Relaxed structures: Fm-3m Ag(111) on R-3m RbSmSe2(0001)

9 cells of Ag(111) on 4 of RbSmSe2(0001), with [1-10] along [1-210]; the film is strained by −0.9% and −0.9% in the plane and +0.9% along its normal. The learned potential PET-MAD placed the film on the substrate, for up to three pairs of terminations. DFT then relaxed up to 6 Å on each side of the interface, with the rest of the substrate held and the rest of the film rigid, and the same atoms of each slab alone.

The interface (Ag45Rb12Se24Sm12), relaxed in r2SCAN+rVV10:
93
Lattice="-8.578 0 0 4.289 -7.4287 0 0 0 50.4" pbc="T T F"
Rb -2.167 -3.732 7.33
Rb -4.311 -0.018 7.33
Se -4.293 -4.956 9.428
Se 0.001 -4.953 9.411
Se -6.437 -1.242 9.428
Se -2.143 -1.238 9.411
Sm 2.164 -6.183 10.925
Sm 0.02 -2.468 10.925
Sm -2.167 -6.205 10.954
Sm -4.311 -2.49 10.954
Se -2.144 -3.714 12.475
Se 2.144 -3.714 12.475
Se -4.289 0 12.475
Se 0 0 12.475
Rb -4.289 -4.952 14.837
Rb 0 -4.952 14.837
Rb -6.434 -1.238 14.837
Rb -2.145 -1.238 14.837
Se -2.144 -6.191 17.2
Se 2.144 -6.191 17.2
Se -4.289 -2.476 17.2
Se 0 -2.476 17.2
Sm -2.144 -3.714 18.792
Sm 2.144 -3.714 18.792
Sm -4.289 0 18.792
Sm 0 0 18.792
Se -4.289 -4.952 20.384
Se 0 -4.952 20.384
Se -6.434 -1.238 20.384
Se -2.145 -1.238 20.384
Rb -2.144 -6.191 22.746
Rb 2.144 -6.191 22.746
Rb -4.289 -2.476 22.746
Rb 0 -2.476 22.746
Se -4.275 -7.421 25.073
Se -6.42 -3.706 25.072
Se -2.152 -3.72 25.074
Se -4.297 -0.006 25.075
Sm -4.308 -4.958 26.695
Sm 0.016 -4.94 26.661
Sm -6.453 -1.245 26.696
Sm -2.129 -1.226 26.662
Se -2.144 -6.185 28.23
Se 2.142 -6.19 28.219
Se -4.289 -2.47 28.23
Se -0.004 -2.477 28.222
Rb 0.012 -7.412 30.379
Rb -2.144 -3.706 30.382
Ag -5.066 -5.331 33.564
Ag -2.206 -5.338 33.621
Ag 0.648 -5.332 33.597
Ag -6.496 -2.856 33.565
Ag -3.642 -2.851 33.616
Ag -0.776 -2.854 33.621
Ag -7.926 -0.378 33.563
Ag -2.208 -0.383 33.596
Ag -5.075 -0.384 33.663
Ag -2.222 -6.979 35.989
Ag 0.651 -6.974 35.988
Ag 3.506 -6.975 35.962
Ag -3.648 -4.504 35.977
Ag -0.782 -4.501 35.985
Ag 2.077 -4.5 35.962
Ag -5.078 -2.033 35.989
Ag -2.213 -2.023 35.984
Ag 0.65 -2.022 35.967
Ag -3.612 -6.171 38.332
Ag -0.752 -6.171 38.332
Ag 2.107 -6.171 38.332
Ag -5.041 -3.694 38.332
Ag -2.182 -3.694 38.332
Ag 0.677 -3.694 38.332
Ag -6.471 -1.218 38.332
Ag -3.612 -1.218 38.332
Ag -0.752 -1.218 38.332
Ag -5.041 -5.349 40.702
Ag -2.181 -5.349 40.702
Ag 0.678 -5.349 40.702
Ag -6.47 -2.873 40.702
Ag -3.611 -2.873 40.702
Ag -0.752 -2.873 40.702
Ag -7.9 -0.397 40.702
Ag -5.041 -0.397 40.702
Ag -2.181 -0.397 40.702
Ag -2.182 -6.997 43.083
Ag 0.677 -6.997 43.083
Ag 3.536 -6.997 43.083
Ag -3.612 -4.52 43.083
Ag -0.752 -4.52 43.083
Ag 2.107 -4.52 43.083
Ag -5.042 -2.044 43.083
Ag -2.182 -2.044 43.083
Ag 0.677 -2.044 43.083

The strained slab of Fm-3m Ag(111) alone (Ag45), relaxed in r2SCAN+rVV10:
45
Lattice="-8.578 0 0 4.289 -7.4287 0 0 0 23.04" pbc="T T F"
Ag -5.068 -5.328 6.769
Ag -2.207 -5.326 6.767
Ag 0.651 -5.324 6.769
Ag -3.639 -2.853 6.77
Ag -6.495 -2.849 6.771
Ag -0.778 -2.848 6.769
Ag -7.924 -0.374 6.769
Ag -5.063 -0.373 6.77
Ag -2.211 -0.373 6.77
Ag -2.208 -6.976 9.155
Ag 0.653 -6.975 9.156
Ag 3.511 -6.977 9.156
Ag -3.639 -4.501 9.156
Ag -0.777 -4.499 9.154
Ag 2.082 -4.498 9.154
Ag -5.066 -2.023 9.155
Ag -2.208 -2.024 9.154
Ag 0.652 -2.023 9.155
Ag -3.638 -6.15 11.522
Ag -0.779 -6.15 11.522
Ag 2.081 -6.15 11.522
Ag -5.068 -3.674 11.522
Ag -2.208 -3.674 11.522
Ag 0.651 -3.674 11.522
Ag -6.497 -1.198 11.522
Ag -3.638 -1.198 11.522
Ag -0.779 -1.198 11.522
Ag -5.067 -5.328 13.892
Ag -2.208 -5.328 13.892
Ag 0.652 -5.328 13.892
Ag -6.497 -2.852 13.892
Ag -3.637 -2.852 13.892
Ag -0.778 -2.852 13.892
Ag -7.926 -0.376 13.892
Ag -5.067 -0.376 13.892
Ag -2.208 -0.376 13.892
Ag -2.209 -6.976 16.273
Ag 0.651 -6.976 16.273
Ag 3.51 -6.976 16.273
Ag -3.638 -4.5 16.273
Ag -0.779 -4.5 16.273
Ag 2.08 -4.5 16.273
Ag -5.068 -2.024 16.273
Ag -2.209 -2.024 16.273
Ag 0.651 -2.024 16.273
